Relaxed structures: NaCaP

Films of NaCaP with (110) faces were cut to different thicknesses. Each has the bulk's composition, and bare surfaces. The in-plane lattice was held at the bulk's, and all atoms relaxed.

NaCaP (F-43m), relaxed in r2SCAN+D3(BJ):
{"group": "F-43m", "cell": {"a": 6.71}, "sites": [["Ca", "4b", 0, 0, 0.5], ["Na", "4a", 0, 0, 0], ["P", "4c", 0.25, 0.25, 0.25]]}

The (110) surface of NaCaP (F-43m), 4.7 Å film, relaxed in HSE06:
6
Lattice="6.7649 0 0 0 4.7835 0 0 0 15.3728" pbc="T T F"
Na 3.48 2.392 6.249
P 5.154 0 6.679
Ca 6.587 2.392 6.762
Ca 3.205 0 8.611
P 1.771 2.392 8.693
Na 0.098 0 9.124

The (110) surface of NaCaP (F-43m), 4.7 Å film, relaxed in PBEsol:
6
Lattice="6.7114 0 0 0 4.7457 0 0 0 15.3728" pbc="T T F"
Na 3.444 2.373 6.24
P 5.116 0 6.687
Ca 6.541 2.373 6.764
Ca 3.186 0 8.609
P 1.76 2.373 8.686
Na 0.088 0 9.133

The (110) surface of NaCaP (F-43m), 4.7 Å film, relaxed in r2SCAN:
6
Lattice="6.7586 0 0 0 4.779 0 0 0 15.3728" pbc="T T F"
Na 3.478 2.39 6.254
P 5.144 0 6.683
Ca 6.585 2.39 6.747
Ca 3.206 0 8.625
P 1.765 2.39 8.689
Na 0.099 0 9.119

The (110) surface of NaCaP (F-43m), 4.7 Å film, relaxed in r2SCAN+D3(BJ):
6
Lattice="6.7101 0 0 0 4.7448 0 0 0 15.3728" pbc="T T F"
Na 3.446 2.372 6.252
P 5.102 0 6.67
Ca 6.55 2.372 6.733
Ca 3.195 0 8.639
P 1.747 2.372 8.703
Na 0.091 0 9.121

The (110) surface of NaCaP (F-43m), 9.5 Å film, relaxed in HSE06:
12
Lattice="6.7649 0 0 0 4.7835 0 0 0 20.1185" pbc="T T F"
Na 3.434 2.392 6.311
P 5.11 0 6.581
Ca 6.552 2.392 6.697
Ca 3.422 0 8.833
P 1.723 2.392 8.785
Na 0.054 0 8.939
Na 3.436 2.392 11.179
P 5.106 0 11.334
Ca 0.04 2.392 11.286
Ca 3.17 0 13.422
P 1.727 2.392 13.538
Na 0.051 0 13.808

The (110) surface of NaCaP (F-43m), 9.5 Å film, relaxed in PBEsol:
12
Lattice="6.7114 0 0 0 4.7457 0 0 0 20.1185" pbc="T T F"
Na 3.395 2.373 6.325
P 5.072 0 6.61
Ca 6.504 2.373 6.723
Ca 3.397 0 8.844
P 1.711 2.373 8.796
Na 0.055 0 8.952
Na 3.411 2.373 11.166
P 5.066 0 11.323
Ca 0.041 2.373 11.275
Ca 3.149 0 13.396
P 1.716 2.373 13.509
Na 0.04 0 13.794

The (110) surface of NaCaP (F-43m), 9.5 Å film, relaxed in r2SCAN:
12
Lattice="6.7586 0 0 0 4.779 0 0 0 20.1185" pbc="T T F"
Na 3.432 2.39 6.317
P 5.105 0 6.589
Ca 6.555 2.39 6.687
Ca 3.415 0 8.838
P 1.718 2.39 8.789
Na 0.051 0 8.939
Na 3.43 2.39 11.18
P 5.097 0 11.329
Ca 0.036 2.39 11.28
Ca 3.176 0 13.431
P 1.726 2.39 13.529
Na 0.053 0 13.802

The (110) surface of NaCaP (F-43m), 9.5 Å film, relaxed in r2SCAN+D3(BJ):
12
Lattice="6.7101 0 0 0 4.7448 0 0 0 20.1185" pbc="T T F"
Na 3.404 2.372 6.331
P 5.065 0 6.593
Ca 6.52 2.372 6.683
Ca 3.392 0 8.846
P 1.704 2.372 8.798
Na 0.046 0 8.941
Na 3.401 2.372 11.177
P 5.059 0 11.321
Ca 0.037 2.372 11.272
Ca 3.165 0 13.435
P 1.709 2.372 13.526
Na 0.049 0 13.788

The (110) surface of NaCaP (F-43m), 14.2 Å film, relaxed in HSE06:
18
Lattice="6.7649 0 0 0 4.7835 0 0 0 24.8642" pbc="T T F"
Na 3.424 2.392 6.29
P 5.1 0 6.55
Ca 6.541 2.392 6.679
Ca 3.422 0 8.817
P 1.71 2.392 8.785
Na 0.047 0 8.903
Ca 0.012 2.392 11.238
Na 3.4 2.392 11.216
P 5.094 0 11.264
Na 0.017 0 13.648
Ca 3.395 0 13.626
P 1.711 2.392 13.6
Ca 0.04 2.392 16.047
Na 3.43 2.392 15.961
P 5.093 0 16.079
Ca 3.159 0 18.185
P 1.717 2.392 18.315
Na 0.042 0 18.574

The (110) surface of NaCaP (F-43m), 14.2 Å film, relaxed in PBEsol:
18
Lattice="6.7114 0 0 0 4.7457 0 0 0 24.8642" pbc="T T F"
Na 3.386 2.373 6.324
P 5.062 0 6.599
Ca 6.493 2.373 6.724
Ca 3.397 0 8.847
P 1.698 2.373 8.815
Na 0.05 0 8.935
Ca 0.012 2.373 11.247
Na 3.372 2.373 11.225
P 5.054 0 11.273
Na 0.017 0 13.639
Ca 3.368 0 13.617
P 1.698 2.373 13.591
Na 3.405 2.373 15.929
P 5.054 0 16.049
Ca 0.041 2.373 16.018
Ca 3.138 0 18.14
P 1.706 2.373 18.266
Na 0.03 0 18.541

The (110) surface of NaCaP (F-43m), 14.2 Å film, relaxed in r2SCAN:
18
Lattice="6.7586 0 0 0 4.779 0 0 0 24.8642" pbc="T T F"
Na 3.424 2.39 6.298
P 5.096 0 6.561
Ca 6.545 2.39 6.672
Ca 3.415 0 8.824
P 1.706 2.39 8.791
Na 0.045 0 8.906
Ca 0.011 2.39 11.238
Na 3.395 2.39 11.218
P 5.087 0 11.264
Na 0.016 0 13.646
Ca 3.391 0 13.626
P 1.708 2.39 13.6
Ca 0.036 2.39 16.041
Na 3.424 2.39 15.958
P 5.085 0 16.073
Ca 3.166 0 18.193
P 1.716 2.39 18.303
Na 0.044 0 18.566

The (110) surface of NaCaP (F-43m), 14.2 Å film, relaxed in r2SCAN+D3(BJ):
18
Lattice="6.7101 0 0 0 4.7448 0 0 0 24.8642" pbc="T T F"
Na 3.395 2.372 6.328
P 5.056 0 6.581
Ca 6.511 2.372 6.684
Ca 3.391 0 8.846
P 1.694 2.372 8.814
Na 0.041 0 8.925
Ca 0.012 2.372 11.244
Na 3.369 2.372 11.227
P 5.049 0 11.27
Na 0.014 0 13.637
Ca 3.367 0 13.62
P 1.694 2.372 13.594
Na 3.396 2.372 15.939
Ca 0.036 2.372 16.018
P 5.049 0 16.05
Ca 3.156 0 18.18
P 1.701 2.372 18.284
Na 0.04 0 18.537

The (110) surface of NaCaP (F-43m), 19.0 Å film, relaxed in HSE06:
24
Lattice="6.7649 0 0 0 4.7835 0 0 0 29.6099" pbc="T T F"
Na 3.42 2.392 6.27
P 5.095 0 6.529
Ca 6.536 2.392 6.661
Ca 3.418 0 8.797
P 1.705 2.392 8.769
Na 0.043 0 8.883
P 5.089 0 11.238
Ca 0.006 2.392 11.22
Na 3.394 2.392 11.201
Na 0.015 0 13.614
Ca 3.397 0 13.612
P 1.705 2.392 13.598
P 5.088 0 16.012
Ca 0.015 2.392 15.998
Na 3.397 2.392 15.996
Na 0.012 0 18.409
Ca 3.389 0 18.39
P 1.706 2.392 18.372
Na 3.425 2.392 20.726
P 5.088 0 20.841
Ca 0.036 2.392 20.813
Ca 3.154 0 22.949
P 1.713 2.392 23.081
Na 0.037 0 23.34

The (110) surface of NaCaP (F-43m), 19.0 Å film, relaxed in PBEsol:
24
Lattice="6.7114 0 0 0 4.7457 0 0 0 29.6099" pbc="T T F"
Na 3.381 2.373 6.322
P 5.057 0 6.597
Ca 6.488 2.373 6.726
Ca 3.393 0 8.845
P 1.693 2.373 8.818
Na 0.045 0 8.934
Ca 0.006 2.373 11.248
Na 3.366 2.373 11.229
P 5.049 0 11.266
Na 0.015 0 13.624
Ca 3.371 0 13.621
P 1.692 2.373 13.608
P 5.048 0 16.002
Ca 0.015 2.373 15.989
Na 3.371 2.373 15.986
P 1.693 2.373 18.343
Na 0.011 0 18.381
Ca 3.362 0 18.362
Na 3.401 2.373 20.676
P 5.049 0 20.792
Ca 0.037 2.373 20.765
Ca 3.132 0 22.884
P 1.701 2.373 23.013
Na 0.025 0 23.288

The (110) surface of NaCaP (F-43m), 19.0 Å film, relaxed in r2SCAN:
24
Lattice="6.7586 0 0 0 4.779 0 0 0 29.6099" pbc="T T F"
Na 3.419 2.39 6.279
P 5.092 0 6.542
Ca 6.54 2.39 6.656
Ca 3.411 0 8.805
P 1.701 2.39 8.777
Na 0.041 0 8.888
P 5.083 0 11.241
Ca 0.006 2.39 11.222
Na 3.39 2.39 11.205
Na 0.014 0 13.615
Ca 3.393 0 13.613
P 1.703 2.39 13.6
P 5.082 0 16.01
Ca 0.014 2.39 15.997
Na 3.393 2.39 15.995
Na 0.01 0 18.405
Ca 3.385 0 18.388
P 1.704 2.39 18.369
Na 3.42 2.39 20.722
P 5.081 0 20.833
Ca 0.032 2.39 20.805
Ca 3.161 0 22.954
P 1.712 2.39 23.068
Na 0.04 0 23.331

The (110) surface of NaCaP (F-43m), 19.0 Å film, relaxed in r2SCAN+D3(BJ):
24
Lattice="6.7101 0 0 0 4.7448 0 0 0 29.6099" pbc="T T F"
Na 3.391 2.372 6.326
P 5.052 0 6.578
Ca 6.506 2.372 6.685
Ca 3.387 0 8.844
P 1.689 2.372 8.816
Na 0.037 0 8.924
Ca 0.007 2.372 11.245
Na 3.365 2.372 11.23
P 5.045 0 11.264
Na 0.013 0 13.622
Ca 3.368 0 13.621
P 1.69 2.372 13.608
P 5.045 0 16.002
Ca 0.013 2.372 15.988
Na 3.368 2.372 15.987
P 1.69 2.372 18.346
Na 0.01 0 18.38
Ca 3.362 0 18.365
Na 3.392 2.372 20.686
P 5.044 0 20.794
Ca 0.032 2.372 20.766
Ca 3.151 0 22.925
P 1.697 2.372 23.032
Na 0.036 0 23.284
